Relaxed point defects in Ti3SiC2 (P63/mmc)

Each is one defect in a periodic cell, named by the atoms that it adds and removes. Nearby atoms may have rearranged, and its site needn't be the most stable one. Unless it was free, the lattice is the bulk crystal's, which may come from another functional.

O in place of one C atom (C35OSi18Ti54), relaxed in r2SCAN:
108
Lattice="-9.2022 0 0 4.6011 -7.9694 0 0 0 17.6797" pbc="T T T"
Ti -3.067 -5.313 -0.001
Ti 3.067 -5.313 -0.001
Ti 0 -0.001 -0.001
C -3.067 -7.084 1.281
C 0 -7.083 1.278
C 3.067 -7.084 1.281
C -4.601 -4.427 1.281
C -1.533 -4.427 1.28
C 1.533 -4.427 1.28
C -6.135 -1.771 1.278
C -3.067 -1.771 1.278
C 0 -1.772 1.28
Ti -4.601 -6.198 2.388
Ti -1.533 -6.198 2.388
Ti 1.533 -6.198 2.388
Ti -6.135 -3.541 2.388
Ti -3.067 -3.541 2.388
Ti 0 -3.542 2.389
Ti -7.668 -0.886 2.388
Ti -4.601 -0.885 2.385
Ti -1.534 -0.886 2.388
Si -3.067 -5.313 4.421
Si 0 -5.314 4.426
Si 3.067 -5.313 4.421
Si -7.668 -2.656 4.426
Si -4.601 -2.652 4.419
Si -1.535 -2.656 4.426
Si -6.131 -0.002 4.419
Si -3.071 -0.002 4.419
Si 0 -0.001 4.421
Ti -4.601 -6.198 6.45
Ti -1.531 -6.202 6.451
Ti 1.531 -6.202 6.451
Ti -6.133 -3.538 6.451
Ti -3.069 -3.538 6.451
Ti 0 -3.542 6.458
Ti -7.664 -0.886 6.451
Ti -4.601 -0.885 6.456
Ti -1.538 -0.886 6.451
C -3.074 -7.08 7.572
C 0 -7.084 7.564
C 3.074 -7.08 7.572
C -4.601 -4.435 7.572
C -1.536 -4.429 7.566
C 1.536 -4.429 7.566
C -6.135 -1.771 7.564
C -3.067 -1.771 7.564
C 0 -1.768 7.566
Ti -3.037 -5.295 8.82
Ti 0 -5.314 8.845
Ti 3.037 -5.295 8.82
Ti -7.668 -2.656 8.845
Ti -4.601 -2.657 8.844
Ti -1.535 -2.656 8.845
Ti -6.136 0 8.844
Ti -3.067 0 8.844
Ti 0 -0.035 8.82
O -4.601 -6.198 10.106
C -1.547 -6.196 10.119
C 1.547 -6.196 10.119
C -6.13 -3.554 10.119
C -3.072 -3.554 10.119
C 0 -3.542 10.128
C -7.677 -0.875 10.119
C -4.601 -0.885 10.127
C -1.525 -0.875 10.119
Ti -3.063 -7.087 11.237
Ti 0 -7.082 11.233
Ti 3.063 -7.087 11.237
Ti -4.601 -4.422 11.237
Ti -1.533 -4.427 11.237
Ti 1.533 -4.427 11.237
Ti -6.136 -1.772 11.233
Ti -3.066 -1.772 11.233
Ti 0 -1.772 11.237
Si -4.601 -7.954 13.252
Si -1.552 -7.959 13.253
Si 1.552 -7.959 13.253
Si -6.121 -5.321 13.252
Si -3.081 -5.321 13.252
Si 0 -5.314 13.263
Si -7.667 -2.656 13.263
Si -4.601 -2.677 13.253
Si -1.535 -2.656 13.263
Ti -3.069 -7.083 15.292
Ti 0 -7.084 15.284
Ti 3.069 -7.083 15.292
Ti -4.601 -4.429 15.292
Ti -1.535 -4.428 15.287
Ti 1.535 -4.428 15.287
Ti -6.135 -1.771 15.284
Ti -3.067 -1.771 15.284
Ti 0 -1.769 15.287
C -4.601 -6.198 16.401
C -1.533 -6.199 16.397
C 1.533 -6.199 16.397
C -6.135 -3.541 16.397
C -3.067 -3.541 16.397
C 0 -3.542 16.395
C -7.668 -0.886 16.397
C -4.601 -0.885 16.394
C -1.534 -0.886 16.397
Ti 0 -5.313 17.677
Ti -4.601 -2.656 17.677
Ti -1.534 -2.656 17.677
Ti 1.534 -2.656 17.677
Ti -6.135 0 17.677
Ti -3.068 0 17.677

F in place of one C atom (C35FSi18Ti54), relaxed in r2SCAN:
108
Lattice="-9.2022 0 0 4.6011 -7.9694 0 0 0 17.6797" pbc="T T T"
Ti -1.533 -7.967 0.001
Ti 1.537 -7.967 0.001
Ti 0.002 -5.31 0.002
Ti -7.668 -2.656 0.002
Ti -4.599 -2.657 0.001
Ti -1.53 -2.656 0.002
C -3.065 -7.083 1.28
C 0.002 -7.081 1.28
C 3.069 -7.083 1.28
C -4.599 -4.426 1.28
C -1.532 -4.426 1.281
C 1.536 -4.426 1.281
C -6.134 -1.771 1.281
C -3.064 -1.771 1.28
C 0.002 -1.77 1.281
Ti -4.599 -6.197 2.383
Ti -1.532 -6.196 2.388
Ti 1.536 -6.196 2.388
Ti -6.133 -3.541 2.388
Ti -3.065 -3.541 2.388
Ti 0.002 -3.541 2.39
Ti -7.667 -0.885 2.388
Ti -4.599 -0.884 2.383
Ti -1.531 -0.885 2.388
Si -4.598 -7.958 4.419
Si -6.124 -5.316 4.419
Si -3.074 -5.317 4.419
Si 0.002 -5.312 4.424
Si -7.667 -2.656 4.424
Si -1.531 -2.655 4.424
Si -4.599 -2.645 4.413
Si -6.124 -0.003 4.413
Si -3.075 -0.004 4.413
Ti -1.523 -6.207 6.435
Ti 1.528 -6.207 6.435
Ti -6.128 -3.529 6.435
Ti -3.069 -3.529 6.435
Ti 0.002 -3.541 6.446
Ti -7.654 -0.886 6.435
Ti -1.544 -0.886 6.435
Ti -4.599 -6.197 6.46
Ti -4.599 -0.884 6.457
C -3.074 -7.078 7.577
C 0.002 -7.082 7.559
C 3.079 -7.077 7.577
C -4.599 -4.436 7.577
C -1.53 -4.425 7.557
C 1.534 -4.425 7.557
C -6.133 -1.77 7.56
C -3.065 -1.77 7.559
C 0.002 -1.772 7.557
Ti -1.537 -7.965 8.842
Ti 1.542 -7.965 8.842
Ti -2.973 -5.259 8.775
Ti 0.002 -5.314 8.843
Ti 2.978 -5.259 8.775
Ti -7.664 -2.654 8.843
Ti -4.599 -2.662 8.842
Ti -1.534 -2.654 8.843
Ti 0.002 -0.105 8.775
F -4.599 -6.197 10.115
C -1.551 -6.192 10.12
C 1.556 -6.192 10.119
C -6.127 -3.56 10.12
C -3.071 -3.56 10.12
C 0.002 -3.541 10.13
C -7.68 -0.87 10.12
C -4.599 -0.884 10.118
C -1.517 -0.869 10.119
Ti 0.003 -7.083 11.229
Ti -1.533 -4.427 11.238
Ti 1.537 -4.427 11.237
Ti -6.132 -1.769 11.23
Ti -3.065 -1.769 11.229
Ti 0.002 -1.768 11.237
Ti -2.982 -7.13 11.316
Ti 2.987 -7.13 11.315
Ti -4.599 -4.331 11.316
Si -4.598 -7.933 13.262
Si -6.102 -5.328 13.262
Si -3.097 -5.33 13.261
Si 0.003 -5.293 13.266
Si -1.515 -2.664 13.266
Si 1.518 -2.666 13.266
Si -4.598 -2.593 13.267
Si -6.078 -0.029 13.267
Si -3.119 -0.03 13.267
Ti -3.061 -7.085 15.283
Ti 0.002 -7.08 15.3
Ti 3.065 -7.085 15.283
Ti -4.599 -4.421 15.283
Ti -1.533 -4.427 15.291
Ti 1.537 -4.427 15.292
Ti -6.135 -1.771 15.299
Ti -3.063 -1.771 15.3
Ti 0.002 -1.768 15.292
C -4.599 -6.197 16.393
C -1.532 -6.197 16.399
C 1.537 -6.197 16.4
C -6.132 -3.541 16.4
C -3.066 -3.542 16.399
C 0.002 -3.541 16.401
C -7.667 -0.883 16.4
C -4.599 -0.884 16.405
C -1.531 -0.883 16.4
Ti -4.599 -7.967 17.676
Ti -6.131 -5.312 17.676
Ti -3.066 -5.312 17.676

As in place of one C atom (AsC35Si18Ti54), relaxed in r2SCAN:
108
Lattice="-9.2022 0 0 4.6011 -7.9694 0 0 0 17.6797" pbc="T T T"
Ti -1.537 -7.967 0.009
Ti 1.537 -7.967 0.009
Ti 0 -5.312 0.015
Ti -4.601 -2.661 0.009
Ti -1.533 -2.657 0.015
Ti 1.533 -2.657 0.015
C -3.069 -7.083 1.275
C 0 -7.083 1.287
C 3.069 -7.083 1.275
C -4.601 -4.429 1.275
C -1.535 -4.428 1.285
C 1.535 -4.428 1.285
C -6.136 -1.771 1.287
C -3.067 -1.771 1.287
C 0 -1.769 1.285
Ti -4.601 -6.198 2.377
Ti -1.538 -6.198 2.387
Ti 1.538 -6.198 2.387
Ti -6.133 -3.546 2.387
Ti -3.069 -3.546 2.387
Ti 0 -3.542 2.395
Ti -7.671 -0.882 2.387
Ti -4.601 -0.885 2.387
Ti -1.531 -0.882 2.387
Si -4.601 -7.948 4.41
Si -6.116 -5.324 4.41
Si -3.086 -5.324 4.41
Si 0 -5.323 4.406
Si -7.66 -2.652 4.406
Si -4.601 -2.654 4.407
Si -1.542 -2.652 4.406
Si -6.132 -0.001 4.407
Si -3.07 -0.001 4.407
Ti -1.528 -6.207 6.419
Ti 1.528 -6.207 6.419
Ti -6.13 -3.533 6.419
Ti -3.072 -3.533 6.419
Ti 0 -3.542 6.404
Ti -7.658 -0.886 6.419
Ti -4.601 -0.885 6.435
Ti -1.544 -0.886 6.419
Ti -4.601 -6.198 6.451
C -3.057 -7.09 7.539
C 0 -7.087 7.541
C 3.057 -7.09 7.539
C -4.601 -4.415 7.539
C -1.518 -4.419 7.522
C 1.518 -4.419 7.522
C -6.132 -1.769 7.541
C -3.07 -1.769 7.541
C 0 -1.789 7.522
Ti -2.963 -5.252 8.768
Ti 0 -5.317 8.822
Ti 2.963 -5.252 8.768
Ti -7.665 -2.654 8.822
Ti -1.537 -2.654 8.822
Ti -4.601 -2.648 8.826
Ti 0 -0.121 8.768
Ti -6.127 -0.004 8.826
Ti -3.075 -0.004 8.826
C -1.514 -6.199 10.118
C 1.514 -6.199 10.118
C -6.144 -3.524 10.118
C -3.058 -3.524 10.118
C 0 -3.542 10.102
C -7.658 -0.902 10.118
C -4.601 -0.885 10.096
C -1.544 -0.902 10.118
As -4.601 -6.198 10.207
Ti 0 -7.084 11.217
Ti -1.52 -4.419 11.219
Ti 1.52 -4.419 11.219
Ti -6.135 -1.771 11.217
Ti -3.068 -1.771 11.217
Ti 0 -1.787 11.219
Ti -2.888 -7.188 11.391
Ti 2.888 -7.188 11.391
Ti -4.601 -4.22 11.391
Si -2.989 -5.268 13.286
Si 0 -5.278 13.269
Si 2.989 -5.268 13.286
Si -1.503 -2.674 13.269
Si 1.503 -2.674 13.269
Si -4.601 -2.476 13.298
Si -5.978 -0.09 13.298
Si -3.224 -0.09 13.298
Si 0 -0.091 13.286
Ti -3.054 -7.091 15.262
Ti 0 -7.081 15.328
Ti 3.054 -7.091 15.262
Ti -4.601 -4.412 15.262
Ti -1.526 -4.423 15.318
Ti 1.526 -4.423 15.318
Ti -6.137 -1.772 15.328
Ti -3.065 -1.772 15.328
Ti 0 -1.78 15.318
C -4.601 -6.198 16.364
C -1.538 -6.2 16.407
C 1.538 -6.2 16.407
C -6.132 -3.545 16.407
C -3.071 -3.545 16.407
C 0 -3.542 16.428
C -7.67 -0.881 16.407
C -4.601 -0.885 16.431
C -1.533 -0.881 16.407
Ti -4.601 -7.963 17.672
Ti -6.129 -5.316 17.672
Ti -3.073 -5.316 17.672

B in place of one C atom (BC35Si18Ti54), relaxed in r2SCAN:
108
Lattice="-9.2022 0 0 4.6011 -7.9694 0 0 0 17.6797" pbc="T T T"
Ti 4.601 -7.968 -0.002
Ti -3.069 -5.314 -0.002
Ti 0 -5.313 0.003
Ti 3.069 -5.314 -0.002
Ti -4.601 -2.657 0.002
Ti -1.534 -2.656 0.003
Ti 1.534 -2.656 0.003
Ti -6.136 0 0.002
Ti -3.067 0 0.002
C -3.068 -7.084 1.279
C 0 -7.084 1.282
C 3.068 -7.084 1.279
C -4.601 -4.428 1.279
C -1.534 -4.428 1.281
C 1.534 -4.428 1.281
C -6.135 -1.771 1.282
C -3.067 -1.771 1.282
C 0 -1.77 1.281
Ti -4.601 -6.198 2.384
Ti -1.535 -6.198 2.388
Ti 1.535 -6.198 2.388
Ti -6.134 -3.543 2.388
Ti -3.068 -3.543 2.388
Ti 0 -3.542 2.387
Ti -7.669 -0.885 2.388
Ti -4.601 -0.885 2.387
Ti -1.533 -0.885 2.388
Si -4.601 -7.963 4.418
Si -6.129 -5.316 4.418
Si -3.073 -5.316 4.418
Si 0 -5.309 4.417
Si -4.601 -2.655 4.418
Si -1.531 -2.658 4.417
Si 1.531 -2.658 4.417
Si -6.134 -0.001 4.418
Si -3.069 -0.001 4.418
Ti -1.533 -6.2 6.445
Ti 1.533 -6.2 6.445
Ti -6.134 -3.54 6.445
Ti -3.068 -3.54 6.445
Ti 0 -3.542 6.446
Ti -7.667 -0.886 6.445
Ti -4.601 -0.885 6.449
Ti -1.535 -0.886 6.445
Ti -4.601 -6.198 6.46
C -3.064 -7.086 7.554
C 0 -7.084 7.554
C 3.064 -7.086 7.554
C -4.601 -4.423 7.554
C -1.533 -4.427 7.553
C 1.533 -4.427 7.553
C -6.134 -1.771 7.554
C -3.068 -1.771 7.554
C 0 -1.772 7.553
Ti -3.047 -5.301 8.828
Ti 0 -5.313 8.836
Ti 3.047 -5.301 8.828
Ti -4.601 -2.657 8.836
Ti -1.534 -2.656 8.836
Ti 1.534 -2.656 8.836
Ti -6.135 0 8.836
Ti -3.067 0 8.836
Ti 0 -0.024 8.828
B -4.601 -6.198 10.144
C -1.526 -6.199 10.12
C 1.526 -6.199 10.12
C -6.138 -3.535 10.12
C -3.064 -3.535 10.12
C 0 -3.542 10.117
C -7.664 -0.892 10.12
C -4.601 -0.885 10.113
C -1.538 -0.892 10.12
Ti 0 -7.084 11.222
Ti -1.535 -4.428 11.221
Ti 1.535 -4.428 11.221
Ti -6.134 -1.771 11.222
Ti -3.068 -1.771 11.222
Ti 0 -1.77 11.221
Ti -3.03 -7.105 11.261
Ti 3.03 -7.105 11.261
Ti -4.601 -4.385 11.261
Si -3.055 -5.306 13.266
Si 0 -5.305 13.26
Si 3.055 -5.306 13.266
Si -1.527 -2.66 13.26
Si 1.527 -2.66 13.26
Si -4.601 -2.617 13.266
Si -6.101 -0.02 13.266
Si -3.101 -0.02 13.266
Si 0 -0.015 13.266
Ti -3.064 -7.086 15.286
Ti 0 -7.083 15.3
Ti 3.064 -7.086 15.286
Ti -4.601 -4.424 15.286
Ti -1.532 -4.427 15.298
Ti 1.532 -4.427 15.298
Ti -6.136 -1.772 15.3
Ti -3.066 -1.772 15.3
Ti 0 -1.773 15.298
C -4.601 -6.198 16.392
C -1.535 -6.199 16.401
C 1.535 -6.199 16.401
C -6.134 -3.543 16.401
C -3.068 -3.543 16.401
C 0 -3.542 16.405
C -7.669 -0.885 16.401
C -4.601 -0.885 16.405
C -1.533 -0.885 16.401

Cl in place of one C atom (C35ClSi18Ti54), relaxed in r2SCAN:
108
Lattice="-9.2022 0 0 4.6011 -7.9694 0 0 0 17.6797" pbc="T T T"
Ti -1.537 -7.968 0.006
Ti 1.537 -7.968 0.006
Ti 0 -5.312 0.01
Ti -4.601 -2.66 0.006
Ti -1.533 -2.657 0.01
Ti 1.533 -2.657 0.01
C -3.068 -7.083 1.278
C 0 -7.082 1.284
C 3.068 -7.083 1.278
C -4.601 -4.428 1.278
C -1.535 -4.428 1.283
C 1.535 -4.428 1.283
C -6.136 -1.772 1.284
C -3.066 -1.772 1.284
C 0 -1.77 1.283
Ti -4.601 -6.198 2.38
Ti -1.536 -6.198 2.387
Ti 1.536 -6.198 2.387
Ti -6.134 -3.544 2.387
Ti -3.068 -3.544 2.387
Ti 0 -3.542 2.394
Ti -7.67 -0.884 2.387
Ti -4.601 -0.885 2.384
Ti -1.532 -0.884 2.387
Si -4.601 -7.957 4.413
Si -6.124 -5.319 4.413
Si -3.078 -5.319 4.413
Si 0 -5.321 4.415
Si -7.662 -2.653 4.415
Si -1.54 -2.653 4.415
Si -4.601 -2.648 4.409
Si -6.127 -0.004 4.409
Si -3.075 -0.004 4.409
Ti -4.601 -6.198 6.444
Ti -1.526 -6.209 6.422
Ti 1.526 -6.209 6.422
Ti -6.13 -3.53 6.422
Ti -3.072 -3.53 6.422
Ti 0 -3.542 6.414
Ti -7.656 -0.887 6.422
Ti -4.601 -0.885 6.444
Ti -1.546 -0.887 6.422
C 0 -7.086 7.549
C -1.522 -4.421 7.533
C 1.522 -4.421 7.533
C -6.133 -1.77 7.549
C -3.069 -1.77 7.549
C 0 -1.785 7.533
C -3.066 -7.085 7.552
C 3.066 -7.085 7.552
C -4.601 -4.425 7.552
Ti 0 -5.317 8.83
Ti -2.956 -5.249 8.762
Ti 2.956 -5.249 8.762
Ti -7.665 -2.654 8.83
Ti -4.601 -2.653 8.832
Ti -1.537 -2.654 8.83
Ti 0 -0.128 8.762
Ti -6.132 -0.002 8.832
Ti -3.07 -0.002 8.832
C -1.531 -6.195 10.118
C 1.531 -6.195 10.118
C -6.139 -3.542 10.118
C -3.063 -3.542 10.118
C 0 -3.542 10.111
C -7.67 -0.889 10.118
C -4.601 -0.885 10.104
C -1.532 -0.889 10.118
Cl -4.601 -6.198 10.159
Ti 0 -7.084 11.224
Ti -1.521 -4.42 11.228
Ti 1.521 -4.42 11.228
Ti -6.135 -1.771 11.224
Ti -3.067 -1.771 11.224
Ti 0 -1.786 11.228
Ti -2.92 -7.169 11.378
Ti 2.92 -7.169 11.378
Ti -4.601 -4.258 11.378
Si -3.024 -5.288 13.279
Si 0 -5.283 13.27
Si 3.024 -5.288 13.279
Si -1.507 -2.672 13.27
Si 1.507 -2.672 13.27
Si -4.601 -2.514 13.284
Si -6.011 -0.071 13.284
Si -3.191 -0.071 13.284
Si 0 -0.05 13.279
Ti -3.057 -7.09 15.268
Ti 0 -7.082 15.317
Ti 3.057 -7.09 15.268
Ti -4.601 -4.415 15.268
Ti -1.529 -4.425 15.308
Ti 1.529 -4.425 15.308
Ti -6.136 -1.772 15.317
Ti -3.066 -1.772 15.317
Ti 0 -1.776 15.308
C -4.601 -6.198 16.374
C -1.537 -6.199 16.404
C 1.537 -6.199 16.404
C -6.132 -3.544 16.404
C -3.07 -3.544 16.404
C 0 -3.542 16.419
C -7.669 -0.882 16.404
C -4.601 -0.885 16.423
C -1.533 -0.882 16.404
Ti -4.601 -7.965 17.672
Ti -6.131 -5.315 17.672
Ti -3.072 -5.315 17.672
